Relaxed surfaces of Li2HgSnSe4 (Pmn21)

Miller indices refer to the conventional cell with roughly a = 8.4 Å, b = 7.3 Å, c = 6.8 Å. A slab's termination, or an adsorbate's site, needn't be the most stable one. Unless it was free, the lattice is the bulk crystal's, which may come from another functional.

A (010) slab (4 Hg, 8 Li, 16 Se and 4 Sn atoms), relaxed in r2SCAN+rVV10:
32
Lattice="6.8659 0 0 0 8.3479 0 0 0 26.4388" pbc="T T F"
Se 4.214 2.022 6.983
Se 4.214 6.326 6.983
Li 6.644 2.109 7.59
Li 6.644 6.239 7.59
Se 0.896 0 8.219
Sn 3.457 0 8.309
Hg 3.608 4.174 8.432
Se 0.826 4.174 8.473
Hg 0.001 0 10.725
Se 4.194 0 10.74
Sn 0.028 4.174 10.872
Se 4.355 4.174 10.978
Li 3.432 2.065 11.946
Li 3.432 6.282 11.946
Se 0.902 2.135 12.104
Se 0.902 6.213 12.104
Se 4.335 2.039 14.335
Se 4.335 6.309 14.335
Li -0.001 2.108 14.493
Li -0.001 6.239 14.493
Se 0.922 0 15.461
Sn 3.461 0 15.567
Se 0.761 4.174 15.698
Hg 3.434 4.174 15.714
Hg 0.175 0 18.007
Se 4.259 0 17.966
Sn 0.024 4.174 18.13
Se 4.329 4.174 18.22
Li 3.211 2.065 18.849
Li 3.211 6.283 18.849
Se 0.781 2.152 19.456
Se 0.781 6.196 19.456

A (110) slab (4 Hg, 8 Li, 16 Se and 4 Sn atoms), relaxed in r2SCAN+rVV10:
32
Lattice="6.8659 0 0 0 11.0429 0 0 0 24.282" pbc="T T F"
Se 0.763 2.501 7.011
Se 4.294 10.809 7.589
Hg 3.191 2.104 7.827
Li 6.734 0.361 7.91
Se 0.763 6.404 8.341
Li 3.206 6.34 8.661
Sn 0.068 4.094 8.875
Se 4.358 4.129 8.983
Se 0.937 10.088 9.732
Sn 3.478 10.178 9.916
Li 0.075 7.784 10.306
Se 4.371 7.85 10.321
Se 0.929 3.257 11.14
Li 3.488 3.229 11.195
Hg 0.019 0.769 11.531
Se 4.214 0.827 11.649
Se 0.781 7.061 12.633
Hg 3.452 7.119 12.751
Se 4.362 4.631 13.142
Li 0.055 4.659 13.087
Se 0.938 0.038 13.961
Li 3.508 0.103 13.976
Sn 0.045 8.752 14.366
Se 4.37 8.843 14.55
Se 0.925 3.759 15.299
Sn 3.501 3.794 15.407
Li 6.639 1.548 15.621
Se 4.196 1.483 15.941
Li 3.301 7.527 16.372
Hg 6.624 5.783 16.455
Se 0.861 8.122 16.693
Se 4.196 5.387 17.271

A (120) slab (8 Hg, 16 Li, 32 Se and 8 Sn atoms), relaxed in r2SCAN+rVV10:
64
Lattice="6.8659 0 0 0 18.1936 0 0 0 28.7053" pbc="T T F"
Se 4.256 0.708 7.061
Se 0.745 3.505 7.357
Li 6.673 1.217 7.589
Hg 3.173 2.86 8.011
Se 4.234 15.183 8.642
Se 0.91 17.602 8.897
Sn 3.466 17.539 9.063
Li 6.666 15.416 9.21
Sn 0.047 4.439 9.622
Se 4.337 4.46 9.713
Se 0.754 6.797 9.837
Li 3.202 6.677 10.094
Se 4.245 11.309 10.331
Li 6.689 11.609 10.848
Hg 3.618 13.823 10.863
Se 0.843 13.877 10.852
Hg 0.02 0.442 11.205
Se 4.199 0.458 11.227
Se 0.903 2.947 11.527
Li 3.456 2.892 11.505
Li 0.063 7.57 12.113
Se 4.368 7.715 12.079
Se 0.923 9.931 12.286
Sn 3.462 10.071 12.396
Sn 0.042 14.853 13.043
Se 4.367 14.926 13.143
Li 3.456 17.257 13.187
Se 0.914 17.222 13.318
Se 4.349 3.76 13.724
Li 0.027 3.812 13.769
Se 0.784 6.186 14.102
Hg 3.45 6.291 14.145
Hg 0.017 10.945 14.56
Se 4.217 11.05 14.603
Li 3.46 13.423 14.936
Se 0.916 13.476 14.981
Se 4.347 0.014 15.388
Li 0.023 18.172 15.518
Se 0.934 2.31 15.562
Sn 3.474 2.383 15.662
Sn 0.029 7.164 16.31
Se 4.356 7.305 16.419
Se 0.935 9.521 16.627
Li 3.496 9.665 16.592
Li 0.023 14.344 17.201
Se 4.336 14.289 17.179
Se 0.766 16.778 17.479
Hg 3.453 16.793 17.5
Hg 0.186 3.412 17.842
Se 4.276 3.358 17.854
Li 3.256 5.627 17.857
Se 0.812 5.927 18.374
Li 6.635 10.559 18.611
Se 4.187 10.438 18.868
Se 0.904 12.776 18.993
Sn 3.48 12.796 19.083
Li 3.234 1.82 19.495
Sn 0.033 17.89 19.642
Se 4.343 17.827 19.808
Se 0.802 2.053 20.063
Hg 6.606 14.375 20.695
Li 3.24 16.019 21.116
Se 4.178 13.731 21.348
Se 0.823 16.528 21.645

A (230) slab (10 Hg, 20 Li, 40 Se and 10 Sn atoms), relaxed in r2SCAN+rVV10 with the first 48 atoms held:
80
Lattice="6.8659 0 0 0 28.9175 0 0 0 26.8346" pbc="T T F"
Se 0.882 10.154 11.179
Se 4.173 0.597 11.321
Hg 6.844 0.557 11.251
Li 3.406 2.985 11.31
Se 0.873 3.094 11.347
Se 4.306 7.858 11.252
Sn 3.415 10.235 11.319
Sn 6.848 15.068 11.342
Li 3.406 17.467 11.296
Se 4.306 22.209 11.314
Se 0.74 24.706 11.34
Li 6.839 7.836 11.365
Se 0.873 17.445 11.409
Li 6.839 22.318 11.351
Hg 3.411 24.746 11.41
Se 4.315 15.149 11.482
Hg 6.844 11.401 13.338
Se 4.306 18.702 13.338
Se 0.882 20.998 13.266
Se 4.306 4.136 13.401
Li 6.839 4.245 13.438
Se 0.74 6.632 13.427
Se 4.173 11.441 13.408
Li 3.406 13.828 13.397
Se 0.873 13.938 13.434
Sn 3.415 21.079 13.406
Sn 6.848 25.912 13.428
Li 3.406 28.311 13.383
Hg 3.411 6.673 13.497
Li 6.839 18.68 13.452
Se 0.873 28.289 13.496
Se 4.315 25.993 13.569
Se 4.306 0.629 15.425
Se 0.882 2.925 15.353
Hg 6.844 22.245 15.425
Li 6.839 0.606 15.539
Sn 3.415 3.006 15.493
Sn 6.848 7.838 15.515
Li 3.406 10.238 15.47
Se 4.306 14.98 15.488
Li 6.839 15.089 15.525
Se 0.74 17.476 15.514
Se 4.173 22.285 15.495
Li 3.406 24.672 15.484
Se 0.873 24.782 15.521
Se 0.873 10.215 15.583
Hg 3.411 17.517 15.583
Se 4.315 7.919 15.655
Se 4.235 0.407 7.106
Se 0.713 3.227 7.113
Li 6.648 0.976 7.566
Hg 3.138 2.643 7.817
Se 4.217 11.27 9.143
Se 0.675 13.985 9.14
Se 4.19 25.815 9.085
Se 0.893 28.249 9.062
Se 0.699 6.739 9.228
Sn 0.016 4.365 9.287
Sn 3.45 28.213 9.26
Se 4.303 4.375 9.38
Li 3.144 6.602 9.409
Li 6.671 11.699 9.565
Li 6.625 26.118 9.566
Hg 3.111 13.515 9.85
Hg 6.544 4.559 16.984
Li 3.238 6.375 17.27
Li 3.192 20.873 17.269
Li 6.577 11.471 17.426
Se 0.87 13.699 17.455
Sn 3.449 13.709 17.548
Se 4.132 11.334 17.607
Sn 0.018 18.778 17.575
Se 4.108 4.088 17.695
Se 0.785 6.803 17.692
Se 4.326 18.742 17.773
Se 0.757 21.176 17.75
Hg 6.57 15.43 19.017
Li 3.215 17.097 19.269
Se 4.146 14.846 19.721
Se 0.802 17.667 19.729
